Relaxed structures from a DFT study of Pt on Al's site at the 1/2⟨110⟩ edge dislocation in Al (Fm-3m)

They can include metastable forms and reference structures, such as a clean host or a free molecule. Learned potentials proposed many of the starting structures, and made any amorphous part.

The defect in the dipole's cell (Al743Pt), relaxed in PBEsol with the first 500 atoms held:
744
Lattice="44.2214 0 0 0.0733 27.8419 2.4589 0 0 9.8355" pbc="T T T"
Al 5.705 1.381 0.748
Al 17.616 1.38 0.744
Al 8.663 1.494 0.717
Al 11.652 1.538 0.703
Al 14.649 1.497 0.713
Al 41.128 0.952 0.814
Al 44.054 1.094 0.795
Al 2.763 1.239 0.775
Al 20.571 1.227 0.774
Al 29.549 7.71 0.784
Al 32.38 7.662 0.786
Al 35.214 7.672 0.785
Al 38.047 7.735 0.78
Al 26.724 7.805 0.781
Al 40.875 7.838 0.775
Al 23.913 7.932 0.781
Al 43.688 7.966 0.775
Al 2.254 8.104 0.787
Al 21.132 8.079 0.795
Al 18.395 8.247 0.841
Al 4.997 8.258 0.827
Al 7.69 8.405 0.917
Al 15.707 8.394 0.939
Al 10.361 8.413 1.019
Al 13.035 8.398 1.031
Al 7.086 3.719 1.524
Al 16.238 3.718 1.517
Al 10.112 3.793 1.476
Al 13.195 3.79 1.47
Al 39.597 3.172 1.621
Al 42.499 3.298 1.605
Al 1.188 3.435 1.587
Al 22.164 3.411 1.589
Al 4.118 3.578 1.564
Al 19.221 3.568 1.561
Al 30.992 10.008 1.591
Al 33.796 9.988 1.591
Al 36.602 10.023 1.591
Al 28.193 10.083 1.593
Al 39.405 10.11 1.591
Al 25.406 10.202 1.598
Al 42.198 10.234 1.595
Al 0.751 10.38 1.605
Al 22.637 10.352 1.61
Al 3.505 10.539 1.625
Al 19.889 10.521 1.634
Al 41.995 17.297 1.618
Al 0.529 17.454 1.637
Al 3.306 17.599 1.646
Al 6.101 17.719 1.649
Al 17.312 17.719 1.646
Al 8.904 17.8 1.65
Al 11.71 17.828 1.65
Al 14.514 17.8 1.649
Al 6.241 10.697 1.658
Al 17.155 10.689 1.668
Al 8.977 10.79 1.696
Al 11.7 10.8 1.716
Al 14.421 10.78 1.704
Al 11.655 6.036 2.095
Al 8.524 6.027 2.199
Al 14.783 6.018 2.173
Al 5.454 5.922 2.335
Al 17.883 5.912 2.322
Al 32.364 5.342 2.441
Al 35.23 5.352 2.439
Al 38.097 5.42 2.431
Al 26.625 5.492 2.425
Al 40.967 5.527 2.42
Al 23.745 5.62 2.411
Al 43.842 5.652 2.407
Al 2.512 5.784 2.388
Al 20.845 5.761 2.386
Al 37.968 12.394 2.403
Al 40.745 12.508 2.413
Al 43.51 12.657 2.426
Al 2.047 12.819 2.445
Al 21.346 12.799 2.448
Al 1.468 26.739 2.443
Al 4.394 26.88 2.424
Al 19.069 26.879 2.423
Al 7.321 27.003 2.404
Al 16.133 27.007 2.401
Al 4.802 12.976 2.467
Al 18.598 12.964 2.473
Al 7.563 13.094 2.491
Al 10.326 13.146 2.512
Al 13.083 13.143 2.515
Al 15.841 13.085 2.497
Al 43.249 19.729 2.456
Al 1.818 19.867 2.466
Al 4.633 19.992 2.464
Al 18.784 19.995 2.46
Al 7.463 20.091 2.46
Al 10.297 20.148 2.455
Al 13.13 20.15 2.454
Al 15.961 20.096 2.456
Al 42.76 26.595 2.463
Al 1.297 1.166 3.244
Al 4.233 1.311 3.221
Al 19.095 1.305 3.219
Al 7.181 1.444 3.191
Al 16.135 1.446 3.186
Al 10.153 1.526 3.166
Al 13.155 1.528 3.164
Al 30.964 7.679 3.245
Al 33.797 7.66 3.245
Al 36.631 7.697 3.241
Al 28.135 7.753 3.241
Al 39.463 7.782 3.236
Al 25.316 7.866 3.239
Al 42.284 7.9 3.233
Al 0.865 8.034 3.237
Al 22.517 8.003 3.244
Al 39.321 14.789 3.223
Al 42.077 14.936 3.246
Al 39.665 0.886 3.283
Al 42.591 1.023 3.263
Al 3.632 8.179 3.261
Al 19.757 8.16 3.271
Al 6.349 8.34 3.325
Al 17.047 8.333 3.343
Al 0.611 15.098 3.266
Al 20.027 15.244 3.281
Al 3.373 15.255 3.282
Al 6.145 15.385 3.292
Al 17.263 15.379 3.293
Al 8.927 15.467 3.3
Al 11.709 15.494 3.305
Al 14.488 15.464 3.302
Al 0.233 22.114 3.297
Al 3.112 22.243 3.283
Al 5.983 22.359 3.272
Al 8.851 22.444 3.263
Al 14.583 22.448 3.261
Al 17.453 22.364 3.269
Al 11.717 22.477 3.258
Al 9.027 8.428 3.433
Al 11.697 8.394 3.499
Al 14.37 8.41 3.452
Al 11.652 3.796 3.923
Al 2.65 3.506 4.036
Al 20.697 3.488 4.035
Al 17.735 3.647 4
Al 5.596 3.651 4.005
Al 8.59 3.769 3.958
Al 14.726 3.768 3.95
Al 32.394 9.991 4.05
Al 35.199 9.999 4.049
Al 38.005 10.061 4.05
Al 38.147 3.118 4.088
Al 41.047 3.233 4.072
Al 43.952 3.366 4.055
Al 29.592 10.04 4.051
Al 26.798 10.138 4.054
Al 40.803 10.168 4.051
Al 24.019 10.274 4.062
Al 43.587 10.305 4.057
Al 21.261 10.434 4.079
Al 2.13 10.458 4.072
Al 4.874 10.62 4.099
Al 18.521 10.609 4.109
Al 15.787 10.747 4.146
Al 7.609 10.757 4.136
Al 43.371 17.377 4.088
Al 1.915 17.529 4.102
Al 4.702 17.663 4.107
Al 18.706 17.662 4.103
Al 7.502 17.765 4.108
Al 10.307 17.821 4.109
Al 13.113 17.821 4.108
Al 15.914 17.766 4.107
Al 42.873 24.327 4.119
Al 1.567 24.467 4.101
Al 4.472 24.598 4.084
Al 18.979 24.6 4.082
Al 7.372 24.71 4.068
Al 16.072 24.715 4.065
Al 10.271 24.779 4.057
Al 13.17 24.782 4.056
Al 10.341 10.801 4.169
Al 13.059 10.794 4.173
Al 10.096 6.039 4.586
Al 13.213 6.032 4.57
Al 6.968 5.985 4.738
Al 16.353 5.978 4.715
Al 19.376 5.836 4.822
Al 3.973 5.853 4.828
Al 11.724 27.094 4.846
Al 33.797 5.339 4.899
Al 28.062 5.438 4.89
Al 36.663 5.38 4.894
Al 39.532 5.47 4.885
Al 25.187 5.554 4.878
Al 42.403 5.588 4.873
Al 1.063 5.718 4.858
Al 22.299 5.689 4.859
Al 36.577 12.356 4.858
Al 39.358 12.445 4.867
Al 42.129 12.58 4.878
Al 0.669 12.738 4.894
Al 22.72 12.714 4.894
Al 3.424 12.899 4.914
Al 19.973 12.884 4.919
Al 6.181 13.042 4.938
Al 17.221 13.032 4.944
Al 41.868 19.656 4.902
Al 0.419 19.799 4.922
Al 3.223 19.931 4.925
Al 6.047 20.046 4.921
Al 17.374 20.05 4.917
Al 8.88 20.126 4.916
Al 14.546 20.129 4.914
Al 11.713 20.156 4.913
Al 41.292 26.522 4.933
Al 44.226 26.667 4.911
Al 2.931 26.811 4.892
Al 5.857 26.946 4.872
Al 17.601 26.947 4.871
Al 8.787 27.05 4.854
Al 14.664 27.054 4.852
Al 8.945 13.128 4.961
Al 14.462 13.121 4.967
Al 11.705 13.151 4.976
Al 8.663 1.494 5.635
Al 11.652 1.538 5.621
Al 14.649 1.497 5.631
Al 41.128 0.952 5.732
Al 44.054 1.094 5.713
Al 2.763 1.239 5.692
Al 20.571 1.227 5.692
Al 5.705 1.381 5.666
Al 17.616 1.38 5.662
Al 29.549 7.71 5.702
Al 32.38 7.662 5.704
Al 35.214 7.672 5.702
Al 38.047 7.735 5.698
Al 26.724 7.805 5.698
Al 40.875 7.838 5.693
Al 23.913 7.932 5.698
Al 43.688 7.966 5.693
Al 2.254 8.104 5.704
Al 21.132 8.079 5.712
Al 4.997 8.258 5.745
Al 40.7 14.858 5.694
Al 43.454 15.017 5.716
Al 1.99 15.178 5.734
Al 4.758 15.325 5.746
Al 18.647 15.317 5.747
Al 1.674 22.179 5.749
Al 4.548 22.304 5.736
Al 18.89 22.308 5.734
Al 7.418 22.407 5.726
Al 16.018 22.412 5.723
Al 10.284 22.468 5.719
Al 13.15 22.47 5.718
Al 18.395 8.247 5.759
Al 7.69 8.405 5.835
Al 7.536 15.433 5.756
Al 15.876 15.428 5.757
Al 10.318 15.488 5.762
Al 13.099 15.486 5.763
Al 43.008 22.048 5.767
Al 10.361 8.413 5.937
Al 13.035 8.397 5.948
Al 15.707 8.394 5.856
Al 7.086 3.719 6.442
Al 16.238 3.718 6.435
Al 10.112 3.792 6.393
Al 13.195 3.789 6.388
Al 39.597 3.172 6.539
Al 42.499 3.298 6.522
Al 1.188 3.435 6.505
Al 22.164 3.411 6.507
Al 4.118 3.578 6.481
Al 19.221 3.568 6.479
Al 30.992 10.008 6.509
Al 33.796 9.988 6.508
Al 36.602 10.023 6.508
Al 28.193 10.083 6.511
Al 39.405 10.11 6.509
Al 25.406 10.202 6.516
Al 42.198 10.234 6.512
Al 0.751 10.38 6.522
Al 22.637 10.352 6.528
Al 3.505 10.539 6.543
Al 41.995 17.297 6.536
Al 5.922 24.658 6.534
Al 17.525 24.662 6.532
Al 8.822 24.752 6.52
Al 11.72 24.79 6.514
Al 14.621 24.756 6.518
Al 19.889 10.521 6.552
Al 6.241 10.697 6.576
Al 17.155 10.689 6.586
Al 8.977 10.79 6.614
Al 11.7 10.8 6.634
Al 14.421 10.78 6.622
Al 0.529 17.454 6.555
Al 3.306 17.599 6.564
Al 6.101 17.719 6.567
Al 17.312 17.719 6.564
Al 8.904 17.8 6.567
Al 11.71 17.828 6.567
Al 14.514 17.8 6.566
Al 0.112 24.398 6.568
Al 3.02 24.534 6.551
Al 11.655 6.036 7.013
Al 8.525 6.027 7.116
Al 14.782 6.018 7.09
Al 17.883 5.912 7.24
Al 38.097 5.42 7.349
Al 26.625 5.492 7.343
Al 40.967 5.527 7.338
Al 23.745 5.62 7.328
Al 43.842 5.652 7.325
Al 2.512 5.784 7.306
Al 20.845 5.761 7.304
Al 5.454 5.922 7.253
Al 37.968 12.394 7.321
Al 40.745 12.508 7.331
Al 43.51 12.657 7.344
Al 4.394 26.88 7.342
Al 19.069 26.879 7.341
Al 7.321 27.003 7.321
Al 16.133 27.007 7.319
Al 10.255 27.081 7.307
Al 13.195 27.084 7.307
Al 32.364 5.342 7.358
Al 35.23 5.352 7.356
Al 2.047 12.819 7.362
Al 21.346 12.799 7.365
Al 4.802 12.976 7.385
Al 18.598 12.964 7.391
Al 7.563 13.094 7.408
Al 10.326 13.146 7.43
Al 13.083 13.143 7.433
Al 15.841 13.085 7.415
Al 43.249 19.729 7.374
Al 1.818 19.867 7.383
Al 4.633 19.992 7.382
Al 18.784 19.995 7.377
Al 7.463 20.091 7.377
Al 10.297 20.148 7.373
Al 13.13 20.15 7.372
Al 15.961 20.096 7.374
Al 42.76 26.595 7.38
Al 1.468 26.739 7.361
Al 4.233 1.311 8.139
Al 19.095 1.305 8.136
Al 7.181 1.444 8.108
Al 16.135 1.446 8.104
Al 10.153 1.526 8.083
Al 13.154 1.528 8.081
Al 39.321 14.789 8.141
Al 39.665 0.886 8.2
Al 42.591 1.023 8.18
Al 1.297 1.166 8.161
Al 30.964 7.68 8.162
Al 33.797 7.66 8.162
Al 36.631 7.697 8.159
Al 28.135 7.753 8.158
Al 39.463 7.782 8.153
Al 25.316 7.866 8.156
Al 42.284 7.9 8.15
Al 0.865 8.034 8.155
Al 22.518 8.003 8.161
Al 3.632 8.179 8.178
Al 19.757 8.159 8.188
Al 6.349 8.34 8.242
Al 42.077 14.936 8.164
Al 0.611 15.098 8.184
Al 20.027 15.244 8.198
Al 3.373 15.255 8.199
Al 6.145 15.385 8.21
Al 17.263 15.379 8.211
Al 8.927 15.467 8.218
Al 11.709 15.494 8.223
Al 14.488 15.464 8.22
Al 0.233 22.114 8.215
Al 3.112 22.243 8.201
Al 5.983 22.359 8.19
Al 8.851 22.444 8.18
Al 14.583 22.448 8.178
Al 17.453 22.364 8.187
Al 11.717 22.477 8.176
Al 17.047 8.334 8.26
Al 9.026 8.428 8.35
Al 11.697 8.394 8.416
Al 14.37 8.41 8.369
Al 11.652 3.796 8.841
Al 17.735 3.647 8.917
Al 5.597 3.651 8.922
Al 8.59 3.769 8.875
Al 14.726 3.768 8.867
Al 38.147 3.118 9.005
Al 41.047 3.233 8.989
Al 43.952 3.366 8.972
Al 2.649 3.506 8.953
Al 20.697 3.488 8.953
Al 29.592 10.04 8.968
Al 32.394 9.991 8.967
Al 35.199 9.999 8.967
Al 26.798 10.138 8.971
Al 38.005 10.061 8.967
Al 40.803 10.168 8.969
Al 24.019 10.274 8.979
Al 43.587 10.305 8.975
Al 21.261 10.434 8.996
Al 2.13 10.458 8.99
Al 4.874 10.62 9.017
Al 18.522 10.609 9.026
Al 43.371 17.377 9.005
Al 1.915 17.529 9.019
Al 4.702 17.663 9.024
Al 18.706 17.662 9.021
Al 7.502 17.765 9.025
Al 10.307 17.821 9.026
Al 13.113 17.821 9.025
Al 15.914 17.766 9.024
Al 42.874 24.327 9.037
Al 1.567 24.467 9.018
Al 4.472 24.598 9.001
Al 18.979 24.6 8.999
Al 7.372 24.71 8.985
Al 16.072 24.715 8.983
Al 10.271 24.779 8.975
Al 13.17 24.782 8.974
Al 15.787 10.747 9.063
Al 7.609 10.757 9.053
Al 10.341 10.801 9.086
Al 13.059 10.794 9.09
Al 10.095 6.039 9.503
Al 13.213 6.032 9.488
Al 16.352 5.978 9.631
Al 19.376 5.836 9.739
Al 3.973 5.853 9.745
Al 6.968 5.985 9.654
Al 33.797 5.339 9.816
Al 28.062 5.438 9.807
Al 36.663 5.38 9.811
Al 39.532 5.47 9.802
Al 25.187 5.554 9.795
Al 42.403 5.588 9.79
Al 1.063 5.718 9.775
Al 22.299 5.689 9.777
Al 36.577 12.356 9.776
Al 39.358 12.445 9.784
Al 42.129 12.58 9.795
Al 0.669 12.738 9.811
Al 22.72 12.714 9.812
Al 3.424 12.899 9.832
Al 19.973 12.884 9.837
Al 41.868 19.656 9.819
Al 0.419 19.799 9.839
Al 3.223 19.932 9.842
Al 6.047 20.046 9.838
Al 17.374 20.05 9.834
Al 8.88 20.126 9.833
Al 14.546 20.129 9.831
Al 11.713 20.156 9.83
Al 44.226 26.667 9.828
Al 2.931 26.811 9.81
Al 5.857 26.946 9.79
Al 17.601 26.948 9.788
Al 8.787 27.05 9.771
Al 11.724 27.094 9.764
Al 14.664 27.054 9.77
Al 6.181 13.042 9.855
Al 17.221 13.032 9.861
Al 8.945 13.128 9.878
Al 14.462 13.122 9.884
Al 11.705 13.151 9.893
Al 41.292 26.522 9.85
Al 40.7 14.858 10.611
Al 43.454 15.017 10.633
Al 7.418 22.407 10.643
Al 16.018 22.412 10.64
Al 10.284 22.468 10.636
Al 13.15 22.47 10.635
Al 1.99 15.178 10.651
Al 4.758 15.325 10.664
Al 18.647 15.317 10.664
Al 7.536 15.433 10.673
Al 15.876 15.428 10.674
Al 10.318 15.488 10.68
Al 13.099 15.486 10.681
Al 43.008 22.048 10.684
Al 1.674 22.179 10.666
Al 4.548 22.304 10.654
Al 18.89 22.308 10.651
Al 17.525 24.662 11.449
Al 8.822 24.751 11.437
Al 11.72 24.79 11.431
Al 14.621 24.756 11.435
Al 0.112 24.398 11.485
Al 3.02 24.534 11.468
Al 5.922 24.658 11.452
Al 10.255 27.081 12.225
Al 13.195 27.084 12.224
Al 32.326 0.689 0.843
Al 35.245 0.708 0.842
Al 29.408 0.767 0.817
Al 38.2 0.831 0.838
Al 26.452 0.925 0.803
Al 23.514 1.074 0.788
Al 33.804 16.999 1.538
Al 31.076 17.071 1.545
Al 30.903 3.04 1.632
Al 33.794 3.01 1.641
Al 28.003 3.133 1.613
Al 36.689 3.065 1.635
Al 25.086 3.27 1.604
Al 36.53 17.017 1.565
Al 28.361 17.148 1.572
Al 39.26 17.135 1.594
Al 25.62 17.283 1.592
Al 22.869 17.445 1.619
Al 20.098 17.594 1.639
Al 32.505 19.383 2.257
Al 35.159 19.353 2.301
Al 29.831 19.532 2.26
Al 29.499 5.388 2.434
Al 32.403 12.328 2.395
Al 35.185 12.33 2.398
Al 29.626 12.38 2.4
Al 26.855 12.488 2.409
Al 24.097 12.634 2.426
Al 37.813 19.419 2.371
Al 27.106 19.545 2.378
Al 40.504 19.578 2.429
Al 24.373 19.722 2.426
Al 21.997 26.733 2.437
Al 21.593 19.865 2.45
Al 30.898 26.204 2.496
Al 33.838 26.194 2.504
Al 36.88 26.341 2.534
Al 27.885 26.43 2.473
Al 39.821 26.455 2.491
Al 24.939 26.577 2.451
Al 22.043 1.149 3.24
Al 31.038 14.697 3.194
Al 33.794 14.662 3.192
Al 36.559 14.688 3.207
Al 28.283 14.78 3.213
Al 25.533 14.923 3.233
Al 30.861 0.732 3.294
Al 33.794 0.7 3.317
Al 27.927 0.849 3.263
Al 36.726 0.769 3.301
Al 24.982 0.999 3.251
Al 22.784 15.083 3.258
Al 26.128 21.959 3.286
Al 41.558 21.981 3.327
Al 23.205 22.11 3.284
Al 20.325 22.243 3.275
Al 38.603 21.845 3.407
Al 29.305 21.887 3.403
Al 32.427 21.729 3.637
Al 35.529 21.755 3.618
Al 32.442 17.02 3.999
Al 35.166 16.995 4.014
Al 29.717 17.082 4.012
Al 37.898 17.064 4.04
Al 26.989 17.208 4.044
Al 32.349 3.014 4.101
Al 35.244 3.034 4.1
Al 29.451 3.08 4.084
Al 26.545 3.2 4.067
Al 23.627 3.34 4.055
Al 40.628 17.216 4.066
Al 24.246 17.365 4.064
Al 21.486 17.522 4.088
Al 27.792 24.138 4.104
Al 24.82 24.306 4.087
Al 21.883 24.462 4.09
Al 33.91 23.992 4.214
Al 36.981 24.06 4.225
Al 39.938 24.187 4.151
Al 30.875 24.01 4.252
Al 31.138 19.417 4.703
Al 33.815 19.388 4.729
Al 36.477 19.367 4.793
Al 28.477 19.521 4.768
Al 30.933 5.352 4.898
Al 33.794 12.321 4.856
Al 28.241 12.429 4.863
Al 31.013 12.35 4.856
Al 25.475 12.557 4.875
Al 39.149 19.497 4.867
Al 25.752 19.644 4.866
Al 22.988 19.793 4.899
Al 20.189 19.929 4.913
Al 29.393 26.335 4.934
Al 26.416 26.494 4.909
Al 23.468 26.652 4.898
Al 20.533 26.806 4.89
Al 32.391 26.246 4.994
Al 35.372 26.279 4.993
Al 38.351 26.392 4.974
Al 29.389 0.786 5.745
Al 26.449 0.928 5.718
Al 23.51 1.077 5.706
Al 29.661 14.737 5.663
Al 32.416 14.67 5.653
Al 35.173 14.67 5.661
Al 37.94 14.731 5.675
Al 26.905 14.841 5.681
Al 24.159 15.001 5.704
Al 21.408 15.165 5.729
Al 27.557 21.896 5.748
Al 24.642 22.038 5.744
Al 21.754 22.176 5.733
Al 32.322 0.687 5.777
Al 35.259 0.723 5.775
Al 38.195 0.824 5.751
Al 40.089 21.914 5.817
Al 37.073 21.794 5.955
Al 30.801 21.781 6.05
Al 33.899 21.766 6.111
Al 27.998 3.139 6.536
Al 25.086 3.269 6.521
Al 31.085 17.044 6.468
Al 33.793 17.023 6.464
Al 36.525 17.024 6.485
Al 28.345 17.128 6.489
Al 39.259 17.137 6.513
Al 25.613 17.285 6.509
Al 22.865 17.446 6.536
Al 23.335 24.39 6.548
Al 20.427 24.533 6.546
Al 30.902 3.034 6.557
Al 33.794 3.013 6.562
Al 36.693 3.068 6.554
Al 20.097 17.594 6.555
Al 29.236 24.064 6.594
Al 38.461 24.119 6.642
Al 26.252 24.246 6.55
Al 41.41 24.258 6.593
Al 35.423 24.006 6.686
Al 32.356 23.978 6.771
Al 29.793 19.398 7.204
Al 35.118 19.384 7.2
Al 32.446 19.493 7.193
Al 32.402 12.33 7.314
Al 35.185 12.332 7.316
Al 29.626 12.384 7.318
Al 26.856 12.489 7.327
Al 24.096 12.633 7.342
Al 37.795 19.421 7.291
Al 27.113 19.569 7.3
Al 40.498 19.58 7.347
Al 24.377 19.723 7.348
Al 29.5 5.39 7.355
Al 21.59 19.86 7.365
Al 30.86 26.291 7.414
Al 36.855 26.324 7.442
Al 27.883 26.432 7.371
Al 39.823 26.456 7.41
Al 24.929 26.587 7.36
Al 21.998 26.731 7.354
Al 33.873 26.24 7.48
Al 31.037 14.698 8.117
Al 33.791 14.67 8.113
Al 36.556 14.694 8.125
Al 28.285 14.785 8.131
Al 30.862 0.696 8.217
Al 33.779 0.682 8.225
Al 36.732 0.772 8.223
Al 27.922 0.852 8.192
Al 24.977 1.004 8.175
Al 22.04 1.153 8.16
Al 25.529 14.916 8.151
Al 22.782 15.082 8.175
Al 29.002 21.808 8.234
Al 26.109 21.977 8.222
Al 41.56 21.981 8.242
Al 23.192 22.106 8.19
Al 20.324 22.242 8.194
Al 38.603 21.845 8.328
Al 35.538 21.76 8.477
Al 32.287 21.817 8.75
Al 32.436 17.044 8.921
Al 35.155 17.014 8.926
Al 29.72 17.095 8.947
Al 32.347 3.016 9.016
Al 35.239 3.027 9.018
Al 29.457 3.076 9.003
Al 26.544 3.201 8.987
Al 23.626 3.342 8.973
Al 37.892 17.069 8.957
Al 26.975 17.191 8.955
Al 40.625 17.216 8.984
Al 24.238 17.363 8.984
Al 21.482 17.519 9.007
Al 30.628 24.007 9.045
Al 27.679 24.191 9.01
Al 24.782 24.322 9.009
Al 21.881 24.461 9.007
Al 36.97 24.058 9.117
Al 39.942 24.187 9.073
Al 33.945 23.969 9.222
Al 33.793 19.429 9.633
Al 36.462 19.372 9.705
Al 28.446 19.462 9.72
Al 31.123 19.508 9.679
Al 30.933 5.356 9.816
Al 31.013 12.347 9.774
Al 33.792 12.325 9.772
Al 28.241 12.429 9.781
Al 25.475 12.558 9.792
Al 39.145 19.496 9.781
Al 25.747 19.651 9.782
Al 22.981 19.788 9.813
Al 20.191 19.93 9.833
Al 26.392 26.517 9.832
Al 23.464 26.659 9.819
Al 20.533 26.807 9.807
Al 32.332 26.156 9.909
Al 29.351 26.337 9.862
Al 35.378 26.277 9.928
Al 38.348 26.39 9.884
Al 29.661 14.738 10.581
Al 32.412 14.676 10.568
Al 35.175 14.667 10.573
Al 37.942 14.73 10.591
Al 26.909 14.847 10.602
Al 24.156 14.997 10.621
Al 21.406 15.163 10.647
Pt 30.174 21.856 10.56
Al 27.541 21.887 10.709
Al 40.093 21.912 10.734
Al 24.615 22.04 10.656
Al 21.756 22.176 10.655
Al 37.083 21.788 10.859
Al 34.063 21.742 11.062
Al 32.09 23.661 11.473
Al 29.21 24.087 11.522
Al 26.28 24.235 11.473
Al 41.412 24.259 11.511
Al 23.335 24.394 11.474
Al 20.43 24.534 11.463
Al 35.501 24.025 11.64
Al 38.457 24.116 11.553
